Relaxed structures: Im-3m W(100) on Pnma GeS(100)

8 cells of W(100) on 5 of GeS(100), with [01-1] along [001]; the film is strained by +0.8% and −1.3% in the plane and +0.3% along its normal. The learned potential PET-MAD placed the film on the substrate, for up to three pairs of terminations. DFT then relaxed up to 6 Å on each side of the interface, with the rest of the substrate held and the rest of the film rigid, and the same atoms of each slab alone.

The interface (Ge50S50W64), relaxed in r2SCAN+rVV10:
164
Lattice="0 4.4093 0 -18.0104 0 0 0 0 50.4" pbc="T T F"
Ge -15.31 2.646 6.892
Ge -11.707 2.646 6.892
Ge -8.105 2.646 6.892
Ge -4.503 2.646 6.892
Ge -0.901 2.646 6.892
S -17.108 4.247 7.202
S -13.505 4.247 7.202
S -9.903 4.247 7.202
S -6.301 4.247 7.202
S -2.699 4.247 7.202
S -15.305 2.056 9.234
S -11.703 2.056 9.234
S -8.101 2.056 9.234
S -4.499 2.056 9.234
S -0.897 2.056 9.234
Ge -17.107 0.457 9.535
Ge -13.505 0.457 9.535
Ge -9.902 0.457 9.535
Ge -6.3 0.457 9.535
Ge -2.698 0.457 9.535
Ge -15.309 3.83 12.257
Ge -11.707 3.83 12.257
Ge -8.105 3.83 12.257
Ge -4.503 3.83 12.257
Ge -0.901 3.83 12.257
S -17.11 2.235 12.552
S -13.508 2.235 12.552
S -9.906 2.235 12.552
S -6.304 2.235 12.552
S -2.702 2.235 12.552
S -15.309 0.03 14.622
S -11.707 0.03 14.622
S -8.105 0.03 14.622
S -4.503 0.03 14.622
S -0.901 0.03 14.622
Ge -17.11 1.626 14.917
Ge -13.508 1.626 14.917
Ge -9.906 1.626 14.917
Ge -6.304 1.626 14.917
Ge -2.702 1.626 14.917
Ge -15.309 2.784 17.516
Ge -11.707 2.784 17.516
Ge -8.105 2.784 17.516
Ge -4.503 2.784 17.516
Ge -0.901 2.784 17.516
S -17.11 4.379 17.811
S -13.508 4.379 17.811
S -9.906 4.379 17.811
S -6.304 4.379 17.811
S -2.702 4.379 17.811
S -15.309 2.174 19.881
S -11.707 2.174 19.881
S -8.105 2.174 19.881
S -4.503 2.174 19.881
S -0.901 2.174 19.881
Ge -17.11 0.579 20.176
Ge -13.508 0.579 20.176
Ge -9.906 0.579 20.176
Ge -6.304 0.579 20.176
Ge -2.702 0.579 20.176
Ge -15.309 3.83 22.775
Ge -11.707 3.83 22.775
Ge -8.105 3.83 22.775
Ge -4.503 3.83 22.775
Ge -0.901 3.83 22.775
S -17.11 2.235 23.071
S -13.508 2.235 23.071
S -9.906 2.235 23.071
S -6.304 2.235 23.071
S -2.702 2.235 23.071
S -15.309 0.03 25.14
S -11.707 0.03 25.14
S -8.105 0.03 25.14
S -4.503 0.03 25.14
S -0.901 0.03 25.14
Ge -17.11 1.626 25.436
Ge -13.508 1.626 25.436
Ge -9.906 1.626 25.436
Ge -6.304 1.626 25.436
Ge -2.702 1.626 25.436
Ge -4.504 2.664 27.823
Ge -8.242 2.804 28.017
Ge -0.767 2.803 28.017
Ge -15.34 2.913 28.095
Ge -11.681 2.914 28.097
S -13.51 0.049 28.329
S -6.282 4.277 28.293
S -2.727 4.277 28.292
S -9.887 0 28.409
S -17.132 4.408 28.41
S -4.503 1.975 30.185
Ge -5.884 0.078 30.578
Ge -3.122 0.075 30.578
S -7.864 2.445 30.619
S -1.147 2.447 30.619
Ge -13.51 0.769 30.689
S -15.069 2.467 30.666
S -11.951 2.469 30.667
Ge -17.72 0.857 31.24
Ge -9.301 0.855 31.239
W -4.506 3.242 32.422
W -13.511 3.372 32.437
W -15.678 1.203 32.638
W -11.343 1.203 32.637
W -6.865 1.182 32.606
W -2.147 1.183 32.607
W -8.974 3.259 32.635
W -0.037 3.26 32.636
W -4.506 1.125 34.073
W -15.768 3.337 34.139
W -11.254 3.337 34.139
W -6.756 3.346 34.102
W -2.257 3.346 34.102
W -17.999 1.102 34.153
W -13.511 1.119 34.162
W -9.023 1.101 34.153
W -15.754 1.125 35.75
W -11.268 1.124 35.75
W -6.739 1.121 35.726
W -2.273 1.121 35.726
W -13.511 3.332 35.719
W -9.004 3.324 35.747
W -4.506 3.328 35.684
W -0.008 3.324 35.747
W -13.511 1.117 37.301
W -9.003 1.117 37.295
W -4.506 1.124 37.277
W -0.009 1.117 37.295
W -15.761 3.322 37.295
W -11.261 3.322 37.295
W -6.748 3.325 37.28
W -2.264 3.325 37.28
W -15.763 1.12 38.891
W -11.26 1.12 38.891
W -6.758 1.12 38.891
W -2.255 1.12 38.891
W -13.511 3.325 38.891
W -9.009 3.325 38.891
W -4.506 3.325 38.891
W -0.004 3.325 38.891
W -13.511 1.12 40.439
W -9.008 1.12 40.439
W -4.506 1.12 40.439
W -0.003 1.12 40.439
W -15.762 3.325 40.439
W -11.259 3.325 40.439
W -6.757 3.325 40.439
W -2.254 3.325 40.439
W -15.76 1.121 42.09
W -11.257 1.121 42.09
W -6.755 1.121 42.09
W -2.252 1.121 42.09
W -13.508 3.326 42.09
W -9.006 3.326 42.09
W -4.503 3.326 42.09
W -0.001 3.326 42.09
W -18.005 1.121 43.494
W -13.502 1.121 43.494
W -9 1.121 43.494
W -4.497 1.121 43.494
W -15.754 3.325 43.494
W -11.251 3.325 43.494
W -6.748 3.325 43.494
W -2.246 3.325 43.494

The strained slab of Im-3m W(100) alone (W64), relaxed in r2SCAN+rVV10:
64
Lattice="0 4.4093 0 -18.0104 0 0 0 0 24" pbc="T T F"
W -15.491 1.084 6.571
W -10.988 1.084 6.571
W -6.486 1.084 6.571
W -1.983 1.083 6.571
W -13.79 3.288 6.571
W -9.287 3.288 6.571
W -4.785 3.288 6.571
W -0.282 3.288 6.571
W -17.982 1.084 8.063
W -13.479 1.084 8.063
W -8.977 1.084 8.063
W -4.474 1.084 8.063
W -15.802 3.288 8.063
W -11.299 3.288 8.063
W -6.797 3.289 8.063
W -2.294 3.288 8.063
W -15.754 1.083 9.66
W -11.252 1.084 9.66
W -6.749 1.084 9.66
W -2.247 1.084 9.66
W -13.527 3.288 9.661
W -9.024 3.288 9.661
W -4.522 3.288 9.661
W -0.019 3.288 9.661
W -13.515 1.084 11.227
W -9.012 1.084 11.227
W -4.51 1.084 11.227
W -0.007 1.084 11.227
W -15.767 3.288 11.227
W -11.264 3.288 11.227
W -6.762 3.288 11.227
W -2.259 3.288 11.227
W -15.766 1.084 12.826
W -11.264 1.084 12.826
W -6.761 1.084 12.826
W -2.259 1.084 12.826
W -13.515 3.288 12.826
W -9.012 3.288 12.826
W -4.51 3.288 12.826
W -0.007 3.288 12.826
W -13.514 1.084 14.374
W -9.012 1.084 14.374
W -4.509 1.084 14.374
W -0.007 1.084 14.374
W -15.766 3.289 14.374
W -11.263 3.289 14.374
W -6.761 3.289 14.374
W -2.258 3.289 14.374
W -15.763 1.085 16.026
W -11.261 1.085 16.026
W -6.758 1.085 16.026
W -2.256 1.085 16.026
W -13.512 3.29 16.026
W -9.009 3.29 16.026
W -4.507 3.29 16.026
W -0.004 3.29 16.026
W -18.009 1.084 17.429
W -13.506 1.084 17.429
W -9.003 1.084 17.429
W -4.501 1.084 17.429
W -15.757 3.289 17.429
W -11.255 3.289 17.429
W -6.752 3.289 17.429
W -2.249 3.289 17.429
